Relaxed structures from a DFT study of Ge on Mo's site at the coherent twin boundary on (112) in Mo (Im-3m)

They can include metastable forms and reference structures, such as a clean host or a free molecule. Learned potentials proposed many of the starting structures, and made any amorphous part.

A guest at one site (GeMo167), relaxed in r2SCAN with the slip held:
168
Lattice="0 -8.9119 0 8.1861 4.4559 0 0 0 36.1514" pbc="T T T"
Mo 0.905 -6.684 1.236
Mo 3.637 -6.684 1.236
Mo 0.907 -2.228 1.236
Mo 3.636 -2.228 1.235
Mo 6.362 -2.228 1.234
Mo 6.361 2.228 1.237
Mo 2.727 -4.457 2.521
Mo 5.458 -4.454 2.522
Mo 2.727 0.001 2.521
Mo 5.458 -0.002 2.522
Mo 8.183 0.001 2.523
Mo 8.183 4.455 2.523
Mo 1.82 -6.684 3.806
Mo 1.826 -2.228 3.816
Mo 4.55 -2.228 3.817
Mo 7.282 -2.228 3.809
Mo 4.549 2.228 3.826
Mo 7.28 2.228 3.81
Mo 3.652 -4.461 5.088
Mo 6.379 -4.455 5.097
Mo 0.921 -4.45 5.084
Mo 0.921 -0.006 5.084
Mo 3.652 0.005 5.088
Mo 6.379 -0.001 5.097
Mo 0.004 -6.684 6.373
Mo 2.719 -6.684 6.373
Mo 2.724 -2.228 6.381
Mo 5.446 -2.228 6.374
Mo 5.471 2.228 6.386
Mo 8.184 2.228 6.382
Mo 1.823 -4.454 7.626
Mo 4.552 -4.462 7.632
Mo 7.287 -4.443 7.645
Mo 1.823 -0.002 7.626
Mo 4.552 0.006 7.632
Mo 7.287 -0.013 7.645
Ge 0.863 -6.684 8.986
Mo 3.624 -6.684 8.986
Mo 0.899 -2.228 8.986
Mo 3.644 -2.228 8.986
Mo 6.303 -2.228 8.986
Mo 6.368 2.228 8.986
Mo 1.823 -4.454 10.346
Mo 4.552 -4.462 10.34
Mo 7.287 -4.443 10.326
Mo 1.823 -0.002 10.346
Mo 4.552 0.006 10.34
Mo 7.287 -0.013 10.326
Mo 0.004 -6.684 11.599
Mo 2.719 -6.684 11.599
Mo 2.724 -2.228 11.591
Mo 5.446 -2.228 11.598
Mo 5.471 2.228 11.586
Mo 8.184 2.228 11.59
Mo 3.652 -4.461 12.884
Mo 6.379 -4.455 12.875
Mo 0.921 -4.45 12.888
Mo 0.921 -0.006 12.888
Mo 3.652 0.005 12.884
Mo 6.379 -0.001 12.875
Mo 4.549 2.228 14.146
Mo 1.82 -6.684 14.166
Mo 1.826 -2.228 14.156
Mo 4.55 -2.228 14.155
Mo 7.282 -2.228 14.163
Mo 7.28 2.228 14.162
Mo 8.183 0.001 15.448
Mo 8.183 4.455 15.448
Mo 2.727 -4.457 15.451
Mo 5.458 -4.454 15.45
Mo 2.727 0.001 15.451
Mo 5.458 -0.002 15.45
Mo 0.905 -6.684 16.736
Mo 3.637 -6.684 16.736
Mo 0.907 -2.228 16.736
Mo 3.636 -2.228 16.737
Mo 6.362 -2.228 16.738
Mo 6.361 2.228 16.735
Mo 1.816 -4.456 18.021
Mo 4.544 -4.457 18.023
Mo 7.274 -4.456 18.023
Mo 1.816 0 18.021
Mo 4.544 0.001 18.023
Mo 7.274 0 18.023
Mo 2.726 -6.684 19.307
Mo 2.726 -2.228 19.308
Mo 5.455 -2.228 19.306
Mo 8.184 -2.228 19.306
Mo 5.455 2.228 19.308
Mo 8.183 2.228 19.306
Mo 0.909 -4.456 20.594
Mo 3.637 -4.455 20.594
Mo 6.366 -4.456 20.594
Mo 0.909 0 20.594
Mo 3.637 -0.001 20.594
Mo 6.366 0 20.594
Mo 1.814 -6.684 21.884
Mo 1.813 -2.228 21.884
Mo 4.542 -2.228 21.884
Mo 7.27 -2.228 21.884
Mo 4.542 2.228 21.884
Mo 7.27 2.228 21.884
Mo 2.719 -4.457 23.164
Mo 5.448 -4.456 23.164
Mo 8.177 -4.456 23.164
Mo 2.719 0.001 23.164
Mo 5.448 0 23.164
Mo 8.177 0 23.164
Mo 0.917 -6.684 24.452
Mo 3.646 -6.684 24.452
Mo 0.918 -2.228 24.451
Mo 3.646 -2.228 24.451
Mo 6.375 -2.228 24.452
Mo 6.375 2.228 24.451
Mo 1.818 -4.456 25.705
Mo 4.547 -4.456 25.705
Mo 7.276 -4.456 25.705
Mo 1.818 0 25.705
Mo 4.547 0 25.705
Mo 7.276 0 25.705
Mo 0.022 -6.684 27.062
Mo 2.751 -6.684 27.062
Mo 0.02 -2.228 27.062
Mo 2.749 -2.228 27.062
Mo 5.478 -2.228 27.062
Mo 5.479 2.228 27.062
Mo 1.818 -4.456 28.419
Mo 4.547 -4.456 28.418
Mo 7.276 -4.456 28.418
Mo 1.818 0 28.419
Mo 4.547 0 28.418
Mo 7.276 0 28.418
Mo 0.917 -6.684 29.672
Mo 3.646 -6.684 29.671
Mo 0.918 -2.228 29.673
Mo 3.646 -2.228 29.672
Mo 6.375 -2.228 29.672
Mo 6.375 2.228 29.672
Mo 2.719 -4.457 30.959
Mo 5.448 -4.456 30.96
Mo 8.177 -4.456 30.96
Mo 2.719 0.001 30.959
Mo 5.448 0 30.96
Mo 8.177 0 30.96
Mo 1.814 -6.684 32.239
Mo 1.813 -2.228 32.239
Mo 4.542 -2.228 32.239
Mo 7.27 -2.228 32.239
Mo 4.542 2.228 32.24
Mo 7.27 2.228 32.239
Mo 0.909 -4.456 33.529
Mo 3.637 -4.455 33.53
Mo 6.366 -4.456 33.529
Mo 0.909 0 33.529
Mo 3.637 -0.001 33.53
Mo 6.366 0 33.529
Mo 2.726 -6.684 34.817
Mo 2.726 -2.228 34.816
Mo 5.455 -2.228 34.817
Mo 8.184 -2.228 34.817
Mo 5.455 2.228 34.815
Mo 8.183 2.228 34.818
Mo 1.816 -4.456 36.103
Mo 4.544 -4.457 36.101
Mo 7.274 -4.456 36.101
Mo 1.816 0 36.103
Mo 4.544 0.001 36.101
Mo 7.274 0 36.101

A guest at one site (GeMo167), relaxed in r2SCAN with the slip held:
168
Lattice="0 -8.9119 0 8.1861 4.4559 0 0 0 36.1514" pbc="T T T"
Mo 0.906 -6.684 1.239
Mo 3.638 -6.686 1.238
Mo 0.906 -2.228 1.239
Mo 3.638 -2.226 1.238
Mo 6.369 -2.228 1.239
Mo 6.369 2.228 1.239
Mo 2.73 -4.456 2.527
Mo 5.456 -4.456 2.527
Mo 0.003 0 2.522
Mo 2.727 0 2.515
Mo 5.446 0 2.544
Mo 8.184 0 2.522
Mo 1.828 -6.673 3.81
Mo 1.828 -2.239 3.81
Mo 4.559 -2.22 3.812
Mo 7.28 -2.224 3.814
Mo 4.559 2.22 3.812
Mo 7.28 2.224 3.814
Mo 0.916 -4.456 5.093
Mo 3.658 -4.456 5.09
Mo 6.367 -4.456 5.091
Mo 0.907 0 5.066
Mo 3.63 0 5.127
Mo 6.407 0 5.108
Mo 0.01 -6.714 6.399
Mo 2.739 -6.662 6.368
Mo 0.01 -2.198 6.399
Mo 2.739 -2.25 6.368
Mo 5.461 -2.227 6.381
Mo 5.461 2.227 6.381
Mo 1.826 -4.456 7.619
Mo 4.578 -4.456 7.634
Mo 7.257 -4.456 7.636
Ge 1.843 0 7.593
Mo 4.591 0 7.636
Mo 7.293 0 7.638
Mo 0.889 -6.685 8.993
Mo 3.626 -6.685 8.973
Mo 0.889 -2.227 8.993
Mo 3.626 -2.226 8.973
Mo 6.354 -2.224 9.001
Mo 6.354 2.224 9.001
Mo 1.808 -4.456 10.329
Mo 4.531 -4.456 10.332
Mo 1.817 0 10.28
Mo 4.567 0 10.349
Mo 7.292 0 10.343
Mo 7.261 -4.456 10.364
Mo 2.724 -6.689 11.596
Mo 2.724 -2.222 11.596
Mo 5.45 -2.226 11.599
Mo 8.179 -2.23 11.59
Mo 5.45 2.226 11.599
Mo 8.179 2.23 11.59
Mo 0.92 -4.456 12.877
Mo 3.638 -4.456 12.868
Mo 6.368 -4.456 12.884
Mo 0.916 0 12.863
Mo 3.635 0 12.865
Mo 6.377 0 12.884
Mo 1.823 -6.684 14.157
Mo 1.823 -2.228 14.157
Mo 4.552 -2.225 14.161
Mo 7.282 -2.23 14.158
Mo 4.552 2.225 14.161
Mo 7.282 2.23 14.158
Mo 2.727 -4.456 15.448
Mo 5.453 -4.456 15.447
Mo 2.723 0 15.447
Mo 5.453 0 15.444
Mo -0.001 0 15.451
Mo 8.185 0 15.451
Mo 0.908 -6.684 16.736
Mo 3.637 -6.685 16.735
Mo 0.908 -2.228 16.736
Mo 3.637 -2.227 16.735
Mo 6.367 -2.227 16.738
Mo 6.367 2.227 16.738
Mo 1.82 -4.456 18.021
Mo 4.548 -4.456 18.021
Mo 7.276 -4.456 18.02
Mo 1.821 0 18.02
Mo 4.547 0 18.021
Mo 7.275 0 18.02
Mo 0.002 -6.684 19.306
Mo 2.73 -6.684 19.305
Mo 0.002 -2.228 19.306
Mo 2.73 -2.228 19.305
Mo 5.458 -2.228 19.305
Mo 5.458 2.228 19.305
Mo 0.911 -4.456 20.592
Mo 3.641 -4.456 20.592
Mo 6.37 -4.456 20.593
Mo 0.912 0 20.593
Mo 3.642 0 20.592
Mo 6.37 0 20.593
Mo 1.817 -6.684 21.884
Mo 1.817 -2.228 21.884
Mo 4.545 -2.228 21.883
Mo 7.274 -2.228 21.883
Mo 4.545 2.228 21.883
Mo 7.274 2.228 21.883
Mo 2.721 -4.456 23.163
Mo 5.451 -4.456 23.163
Mo 8.18 -4.456 23.163
Mo 2.722 0 23.164
Mo 5.451 0 23.163
Mo 8.179 0 23.163
Mo 0.919 -6.684 24.45
Mo 3.648 -6.684 24.451
Mo 0.919 -2.228 24.45
Mo 3.648 -2.228 24.451
Mo 6.376 -2.228 24.451
Mo 6.376 2.228 24.451
Mo 1.82 -4.456 25.705
Mo 4.547 -4.456 25.705
Mo 7.276 -4.456 25.705
Mo 1.819 0 25.705
Mo 4.548 0 25.705
Mo 7.277 0 25.706
Mo 0.015 -6.684 27.061
Mo 2.742 -6.684 27.061
Mo 0.015 -2.228 27.061
Mo 2.742 -2.228 27.061
Mo 5.473 -2.228 27.062
Mo 5.473 2.228 27.062
Mo 1.811 -4.456 28.418
Mo 4.54 -4.456 28.419
Mo 7.268 -4.456 28.417
Mo 1.81 0 28.42
Mo 4.542 0 28.418
Mo 7.268 0 28.42
Mo 0.912 -6.684 29.673
Mo 3.641 -6.684 29.672
Mo 0.912 -2.228 29.673
Mo 3.641 -2.227 29.672
Mo 6.369 -2.229 29.673
Mo 6.369 2.229 29.673
Mo 2.715 -4.456 30.961
Mo 5.443 -4.456 30.96
Mo 8.172 -4.456 30.963
Mo 2.716 0 30.96
Mo 5.443 0 30.961
Mo 8.173 0 30.961
Mo 1.811 -6.683 32.24
Mo 1.811 -2.229 32.24
Mo 4.54 -2.229 32.242
Mo 7.267 -2.228 32.24
Mo 4.54 2.229 32.242
Mo 7.267 2.228 32.24
Mo 0.905 -4.456 33.533
Mo 3.635 -4.456 33.53
Mo 6.365 -4.456 33.532
Mo 0.907 0 33.529
Mo 3.633 0 33.532
Mo 6.364 0 33.531
Mo 2.725 -6.685 34.819
Mo 2.725 -2.227 34.819
Mo 5.452 -2.227 34.816
Mo 8.183 -2.228 34.817
Mo 5.452 2.227 34.816
Mo 8.183 2.228 34.817
Mo 1.817 -4.456 36.104
Mo 4.545 -4.456 36.105
Mo 7.272 -4.456 36.101
Mo 1.818 0 36.109
Mo 4.547 0 36.104
Mo 7.269 0 36.107

A guest at one site (GeMo167), relaxed in r2SCAN with the slip held:
168
Lattice="0 -8.9119 0 8.1861 4.4559 0 0 0 36.1514" pbc="T T T"
Mo 0.911 -6.684 1.228
Mo 0.912 -2.228 1.24
Mo 3.638 -2.228 1.243
Mo 6.371 -2.228 1.243
Mo 6.367 2.228 1.236
Mo 3.63 -6.684 1.253
Mo 2.736 -4.463 2.517
Mo 5.455 -4.46 2.521
Mo 0.003 -4.445 2.517
Mo 0.003 -0.01 2.517
Mo 2.736 0.007 2.517
Mo 5.455 0.004 2.521
Mo 1.81 -6.684 3.835
Mo 1.827 -2.228 3.815
Mo 4.541 -2.228 3.813
Mo 7.274 -2.228 3.779
Mo 4.58 2.228 3.825
Mo 7.271 2.228 3.811
Mo 3.649 -4.453 5.089
Mo 0.927 -4.429 5.068
Mo 6.389 -4.431 5.109
Mo 0.927 -0.027 5.068
Mo 3.649 -0.003 5.089
Mo 6.389 -0.025 5.109
Mo 2.75 -6.684 6.365
Mo 2.716 -2.228 6.382
Mo 5.42 -2.228 6.378
Ge 8.181 -2.228 6.379
Mo 5.441 2.228 6.382
Mo 8.171 2.228 6.376
Mo 1.793 -4.479 7.61
Mo 4.538 -4.459 7.639
Mo 7.255 -4.479 7.643
Mo 1.793 0.023 7.61
Mo 4.538 0.003 7.639
Mo 7.255 0.023 7.643
Mo 0.913 -6.684 8.989
Mo 3.63 -6.684 8.991
Mo 0.906 -2.228 8.989
Mo 3.603 -2.228 8.977
Mo 6.35 -2.228 8.972
Mo 6.356 2.228 8.981
Mo 1.832 -4.456 10.338
Mo 4.556 -4.459 10.344
Mo 7.29 -4.455 10.343
Mo 1.832 0 10.338
Mo 4.556 0.003 10.344
Mo 7.29 -0.001 10.343
Mo 2.722 -6.684 11.593
Mo 2.724 -2.228 11.595
Mo 5.462 -2.228 11.576
Mo 8.185 -2.228 11.591
Mo 5.456 2.228 11.597
Mo 8.181 2.228 11.585
Mo 0.923 -4.456 12.88
Mo 3.653 -4.453 12.88
Mo 6.382 -4.454 12.879
Mo 0.923 0.001 12.88
Mo 3.653 -0.003 12.88
Mo 6.382 -0.002 12.879
Mo 1.824 -6.684 14.159
Mo 1.824 -2.228 14.159
Mo 4.553 -2.228 14.162
Mo 7.281 -2.228 14.157
Mo 4.553 2.228 14.16
Mo 7.283 2.228 14.16
Mo 2.728 -4.456 15.451
Mo 5.456 -4.456 15.451
Mo 2.728 0 15.451
Mo 5.456 0 15.451
Mo 8.184 0 15.452
Mo 8.184 4.456 15.452
Mo 0.908 -6.684 16.737
Mo 3.637 -6.684 16.737
Mo 0.908 -2.228 16.737
Mo 3.637 -2.228 16.736
Mo 6.366 -2.228 16.737
Mo 6.364 2.228 16.737
Mo 1.818 -4.455 18.022
Mo 4.547 -4.456 18.022
Mo 7.275 -4.455 18.022
Mo 1.818 -0.001 18.022
Mo 4.547 0 18.022
Mo 7.275 0 18.022
Mo 2.727 -6.684 19.307
Mo 2.727 -2.228 19.307
Mo 5.455 -2.228 19.306
Mo 8.184 -2.228 19.306
Mo 5.456 2.228 19.306
Mo 8.185 2.228 19.306
Mo 0.908 -4.456 20.593
Mo 3.637 -4.456 20.594
Mo 6.365 -4.456 20.594
Mo 0.908 0 20.593
Mo 3.637 0 20.594
Mo 6.365 0 20.594
Mo 1.812 -6.684 21.884
Mo 1.812 -2.228 21.884
Mo 4.54 -2.228 21.885
Mo 7.269 -2.228 21.885
Mo 4.54 2.228 21.885
Mo 7.269 2.228 21.884
Mo 2.717 -4.456 23.164
Mo 5.446 -4.456 23.164
Mo 8.174 -4.456 23.164
Mo 2.717 0 23.164
Mo 5.446 0 23.164
Mo 8.174 0 23.164
Mo 0.913 -6.684 24.451
Mo 3.642 -6.684 24.451
Mo 0.914 -2.228 24.451
Mo 3.642 -2.228 24.45
Mo 6.371 -2.228 24.451
Mo 6.371 2.228 24.451
Mo 1.814 -4.456 25.705
Mo 4.542 -4.456 25.705
Mo 7.271 -4.456 25.705
Mo 1.814 0 25.705
Mo 4.542 0 25.705
Mo 7.271 0.001 25.705
Mo 0.011 -6.684 27.062
Mo 2.741 -6.684 27.062
Mo 0.012 -2.228 27.062
Mo 2.74 -2.228 27.061
Mo 5.469 -2.228 27.061
Mo 5.47 2.228 27.063
Mo 1.816 -4.457 28.417
Mo 4.546 -4.455 28.419
Mo 7.274 -4.455 28.419
Mo 1.816 0.001 28.417
Mo 4.546 -0.001 28.419
Mo 7.274 -0.001 28.419
Mo 0.919 -6.684 29.674
Mo 3.647 -6.684 29.674
Mo 0.918 -2.228 29.673
Mo 3.645 -2.228 29.673
Mo 6.375 -2.228 29.675
Mo 6.375 2.228 29.673
Mo 2.723 -4.455 30.962
Mo 5.45 -4.456 30.961
Mo 8.181 -4.457 30.959
Mo 2.723 -0.001 30.962
Mo 5.45 0 30.961
Mo 8.181 0.001 30.959
Mo 1.816 -6.684 32.24
Mo 1.816 -2.228 32.24
Mo 4.548 -2.228 32.243
Mo 7.274 -2.228 32.237
Mo 4.546 2.228 32.24
Mo 7.273 2.228 32.241
Mo 0.914 -4.457 33.531
Mo 3.64 -4.457 33.529
Mo 6.372 -4.456 33.529
Mo 0.914 0.001 33.531
Mo 3.64 0.001 33.529
Mo 6.372 0.001 33.529
Mo 0.002 -6.684 34.823
Mo 2.734 -6.684 34.82
Mo 0.005 -2.228 34.819
Mo 2.733 -2.228 34.817
Mo 5.458 -2.228 34.814
Mo 5.456 2.228 34.822
Mo 1.823 -4.458 36.103
Mo 4.556 -4.455 36.103
Mo 7.278 -4.454 36.105
Mo 1.823 0.002 36.103
Mo 4.556 -0.001 36.103
Mo 7.278 -0.002 36.105

A guest at one site (GeMo167), relaxed in r2SCAN with the slip held:
168
Lattice="0 -8.9119 0 8.1861 4.4559 0 0 0 36.1514" pbc="T T T"
Ge 0.909 -6.684 1.234
Mo 3.668 -6.684 1.232
Mo 0.91 -2.228 1.235
Mo 3.642 -2.228 1.234
Mo 6.34 -2.228 1.234
Mo 6.362 2.228 1.232
Mo 2.715 -4.48 2.507
Mo 5.454 -4.458 2.522
Mo 2.715 0.024 2.507
Mo 5.454 0.002 2.522
Mo 8.173 0.028 2.529
Mo 8.173 4.428 2.529
Mo 1.828 -6.684 3.829
Mo 1.831 -2.228 3.809
Mo 4.526 -2.228 3.795
Mo 7.297 -2.228 3.784
Mo 4.564 2.228 3.812
Mo 7.278 2.228 3.805
Mo 3.648 -4.453 5.087
Mo 0.916 -4.449 5.089
Mo 6.372 -4.449 5.088
Mo 0.916 -0.007 5.089
Mo 3.648 -0.003 5.087
Mo 6.372 -0.007 5.088
Mo 2.721 -6.684 6.369
Mo 2.723 -2.228 6.373
Mo 5.461 -2.228 6.355
Mo 8.178 -2.228 6.377
Mo 5.453 2.228 6.366
Mo 8.178 2.228 6.368
Mo 1.824 -4.458 7.625
Mo 4.549 -4.456 7.624
Mo 7.278 -4.454 7.627
Mo 1.824 0.002 7.625
Mo 4.549 0 7.624
Mo 7.278 -0.002 7.627
Mo 0.9 -6.684 8.982
Mo 3.631 -6.684 8.985
Mo 0.899 -2.228 8.984
Mo 3.63 -2.228 8.978
Mo 6.356 -2.228 8.98
Mo 6.357 2.228 8.985
Mo 1.824 -4.454 10.34
Mo 4.554 -4.456 10.342
Mo 7.282 -4.456 10.341
Mo 1.824 -0.002 10.34
Mo 4.554 0 10.342
Mo 7.282 0 10.341
Mo 2.722 -6.684 11.592
Mo 2.724 -2.228 11.594
Mo 5.451 -2.228 11.593
Mo 8.18 -2.228 11.594
Mo 5.452 2.228 11.594
Mo 8.181 2.228 11.594
Mo 0.92 -4.455 12.881
Mo 3.649 -4.456 12.881
Mo 6.378 -4.456 12.882
Mo 0.92 0 12.881
Mo 3.649 0 12.881
Mo 6.378 0 12.882
Mo 1.825 -6.684 14.16
Mo 1.825 -2.228 14.16
Mo 4.553 -2.228 14.16
Mo 7.282 -2.228 14.16
Mo 4.553 2.228 14.16
Mo 7.282 2.228 14.16
Mo 0 -4.456 15.452
Mo 2.728 -4.456 15.452
Mo 5.457 -4.456 15.452
Mo 0 0 15.452
Mo 2.728 0 15.452
Mo 5.457 0 15.452
Mo 0.909 -6.684 16.739
Mo 3.638 -6.684 16.739
Mo 0.909 -2.228 16.739
Mo 3.637 -2.228 16.739
Mo 6.366 -2.228 16.739
Mo 6.367 2.228 16.738
Mo 1.819 -4.456 18.024
Mo 4.548 -4.456 18.023
Mo 7.277 -4.456 18.023
Mo 1.819 0 18.024
Mo 4.548 0 18.023
Mo 7.277 0 18.023
Mo 0 -6.684 19.308
Mo 2.729 -6.684 19.308
Mo 0.001 -2.228 19.308
Mo 2.73 -2.228 19.308
Mo 5.458 -2.228 19.308
Mo 5.458 2.228 19.308
Mo 0.91 -4.456 20.595
Mo 3.639 -4.456 20.595
Mo 6.368 -4.456 20.595
Mo 0.91 0 20.595
Mo 3.639 0 20.595
Mo 6.368 0 20.595
Mo 1.814 -6.684 21.886
Mo 1.814 -2.228 21.886
Mo 4.543 -2.228 21.886
Mo 7.272 -2.228 21.886
Mo 4.543 2.228 21.886
Mo 7.271 2.228 21.886
Mo 2.718 -4.456 23.166
Mo 5.447 -4.456 23.165
Mo 8.176 -4.456 23.166
Mo 2.718 0 23.166
Mo 5.447 0 23.165
Mo 8.176 0 23.166
Mo 0.914 -6.684 24.453
Mo 3.643 -6.684 24.453
Mo 0.914 -2.228 24.454
Mo 3.643 -2.228 24.453
Mo 6.371 -2.228 24.453
Mo 6.372 2.228 24.453
Mo 1.813 -4.455 25.707
Mo 4.542 -4.456 25.707
Mo 7.27 -4.456 25.707
Mo 1.813 -0.001 25.707
Mo 4.542 0 25.707
Mo 7.27 0 25.707
Mo 0.01 -6.684 27.063
Mo 2.736 -6.684 27.063
Mo 0.01 -2.228 27.066
Mo 2.739 -2.228 27.064
Mo 5.468 -2.228 27.065
Mo 5.466 2.228 27.064
Mo 1.814 -4.457 28.421
Mo 4.542 -4.457 28.417
Mo 7.272 -4.456 28.42
Mo 1.814 0.001 28.421
Mo 4.542 0.001 28.417
Mo 7.272 0.001 28.42
Mo 0.913 -6.684 29.678
Mo 3.645 -6.684 29.678
Mo 0.917 -2.228 29.676
Mo 3.645 -2.228 29.675
Mo 6.37 -2.228 29.672
Mo 6.37 2.228 29.68
Mo 2.722 -4.458 30.962
Mo 5.452 -4.455 30.964
Mo 8.177 -4.455 30.964
Mo 2.722 0.002 30.962
Mo 5.452 -0.001 30.964
Mo 8.177 -0.001 30.964
Mo 1.815 -6.684 32.235
Mo 1.816 -2.228 32.246
Mo 4.542 -2.228 32.248
Mo 7.274 -2.228 32.246
Mo 7.272 2.228 32.242
Mo 4.534 2.228 32.257
Mo 3.645 -4.463 33.528
Mo 6.367 -4.46 33.529
Mo 0.913 -4.448 33.528
Mo 0.913 -0.007 33.528
Mo 3.645 0.007 33.528
Mo 6.367 0.004 33.529
Mo 2.713 -6.684 34.842
Mo 2.732 -2.228 34.822
Mo 5.447 -2.228 34.815
Mo 8.18 -2.228 34.793
Mo 5.483 2.228 34.828
Mo 8.18 2.228 34.816
Mo 4.551 -4.453 36.097
Mo 1.831 -4.43 36.089
Mo 7.291 -4.433 36.114
Mo 1.831 -0.026 36.089
Mo 4.551 -0.002 36.097
Mo 7.291 -0.023 36.114

A guest at one site (GeMo167), relaxed in r2SCAN with the slip held:
168
Lattice="0 -8.9119 0 8.1861 4.4559 0 0 0 36.1514" pbc="T T T"
Mo 0.897 -6.657 1.245
Mo 3.623 -6.708 1.22
Mo 0.897 -2.255 1.245
Mo 3.623 -2.204 1.22
Mo 6.363 -2.225 1.234
Mo 6.363 2.225 1.234
Mo 2.734 -4.456 2.519
Mo 5.429 -4.456 2.506
Mo 0.014 0 2.495
Mo 2.731 0 2.541
Mo 5.466 0 2.52
Mo 8.182 0 2.514
Mo 1.82 -6.677 3.811
Mo 1.82 -2.235 3.811
Mo 4.553 -2.231 3.808
Mo 7.274 -2.234 3.81
Mo 4.553 2.231 3.808
Mo 7.274 2.234 3.81
Mo 0.915 -4.456 5.081
Mo 3.645 -4.456 5.084
Mo 6.384 -4.456 5.07
Mo 0.916 0 5.09
Mo 3.647 0 5.08
Mo 6.376 0 5.079
Mo 2.721 -6.684 6.371
Mo 2.721 -2.228 6.371
Mo 5.445 -2.228 6.371
Mo 8.177 -2.23 6.373
Mo 5.445 2.228 6.371
Mo 8.177 2.23 6.373
Mo 1.821 -4.456 7.626
Mo 4.556 -4.456 7.623
Mo 7.279 -4.456 7.625
Mo 1.826 0 7.619
Mo 4.551 0 7.631
Mo 7.276 0 7.628
Mo 0.9 -6.685 8.984
Mo 3.628 -6.683 8.985
Mo 0.9 -2.227 8.984
Mo 3.628 -2.229 8.985
Mo 6.359 -2.227 8.986
Mo 6.359 2.227 8.986
Mo 1.828 -4.456 10.342
Mo 4.554 -4.456 10.34
Mo 7.283 -4.456 10.341
Mo 1.827 0 10.34
Mo 4.557 0 10.341
Mo 7.287 0 10.342
Mo 2.726 -6.685 11.594
Mo 2.726 -2.227 11.594
Mo 5.454 -2.228 11.595
Mo 8.182 -2.227 11.594
Mo 5.454 2.228 11.595
Mo 8.182 2.227 11.594
Mo 0.922 -4.456 12.883
Mo 3.65 -4.456 12.882
Mo 6.379 -4.456 12.882
Mo 0.921 0 12.881
Mo 3.649 0 12.882
Mo 6.378 0 12.883
Mo 1.825 -6.684 14.161
Mo 1.825 -2.228 14.161
Mo 4.554 -2.228 14.161
Mo 7.283 -2.228 14.161
Mo 4.554 2.228 14.161
Mo 7.283 2.228 14.161
Mo 0 -4.456 15.452
Mo 2.728 -4.456 15.453
Mo 5.457 -4.456 15.452
Mo 0 0 15.452
Mo 2.728 0 15.452
Mo 5.457 0 15.452
Mo 0.909 -6.684 16.739
Mo 3.638 -6.684 16.739
Mo 0.909 -2.228 16.739
Mo 3.638 -2.228 16.739
Mo 6.367 -2.228 16.739
Mo 6.367 2.228 16.739
Mo 1.819 -4.456 18.024
Mo 4.548 -4.456 18.024
Mo 7.276 -4.456 18.024
Mo 1.819 0 18.024
Mo 4.548 0 18.024
Mo 7.277 0 18.024
Mo 0 -6.684 19.309
Mo 2.729 -6.684 19.308
Mo 0 -2.228 19.309
Mo 2.729 -2.228 19.308
Mo 5.458 -2.228 19.308
Mo 5.458 2.228 19.308
Mo 0.91 -4.456 20.595
Mo 3.639 -4.456 20.596
Mo 6.367 -4.456 20.595
Mo 0.91 0 20.595
Mo 3.639 0 20.596
Mo 6.368 0 20.595
Mo 1.813 -6.684 21.886
Mo 1.813 -2.228 21.886
Mo 4.542 -2.228 21.886
Mo 7.27 -2.228 21.886
Mo 4.542 2.228 21.886
Mo 7.27 2.228 21.886
Mo 2.717 -4.456 23.165
Mo 5.446 -4.456 23.165
Mo 8.175 -4.456 23.165
Mo 2.717 0 23.166
Mo 5.446 0 23.166
Mo 8.175 0 23.166
Mo 0.913 -6.685 24.454
Mo 3.642 -6.683 24.453
Mo 0.913 -2.227 24.454
Mo 3.642 -2.228 24.453
Mo 6.37 -2.228 24.453
Mo 6.37 2.228 24.453
Mo 1.811 -4.456 25.706
Mo 4.537 -4.456 25.706
Mo 7.267 -4.456 25.707
Mo 1.811 0 25.708
Mo 4.541 0 25.707
Mo 7.27 0 25.708
Mo 0.01 -6.683 27.062
Mo 2.738 -6.685 27.064
Mo 0.01 -2.229 27.062
Mo 2.738 -2.227 27.064
Mo 5.466 -2.228 27.061
Mo 5.466 2.228 27.061
Mo 1.818 -4.456 28.421
Mo 4.548 -4.456 28.419
Mo 7.274 -4.456 28.416
Mo 1.812 0 28.429
Mo 4.546 0 28.423
Mo 7.269 0 28.425
Mo 0.917 -6.684 29.677
Mo 3.648 -6.686 29.675
Mo 0.917 -2.228 29.677
Mo 3.648 -2.226 29.675
Mo 6.379 -2.227 29.676
Mo 6.379 2.227 29.676
Mo 2.724 -4.456 30.967
Mo 5.448 -4.456 30.968
Mo 8.177 -4.456 30.968
Mo 2.722 0 30.958
Mo 5.44 0 30.978
Mo 8.179 0 30.963
Mo 1.819 -6.677 32.237
Mo 1.819 -2.235 32.237
Mo 4.551 -2.222 32.238
Mo 7.271 -2.225 32.24
Mo 4.551 2.222 32.238
Mo 7.271 2.225 32.24
Mo 0.904 -4.456 33.529
Mo 3.642 -4.456 33.534
Mo 6.358 -4.456 33.528
Mo 0.907 0 33.507
Mo 6.395 0 33.542
Mo 3.624 0 33.553
Mo 0.016 -6.708 34.828
Mo 2.742 -6.657 34.803
Mo 2.742 -2.255 34.803
Mo 0.016 -2.204 34.828
Mo 5.461 -2.231 34.813
Mo 5.461 2.231 34.813
Mo 1.819 -4.456 36.1
Mo 4.552 -4.456 36.1
Mo 7.25 -4.456 36.102
Ge 1.819 0 36.1
Mo 4.574 0 36.098
Mo 7.272 0 36.099
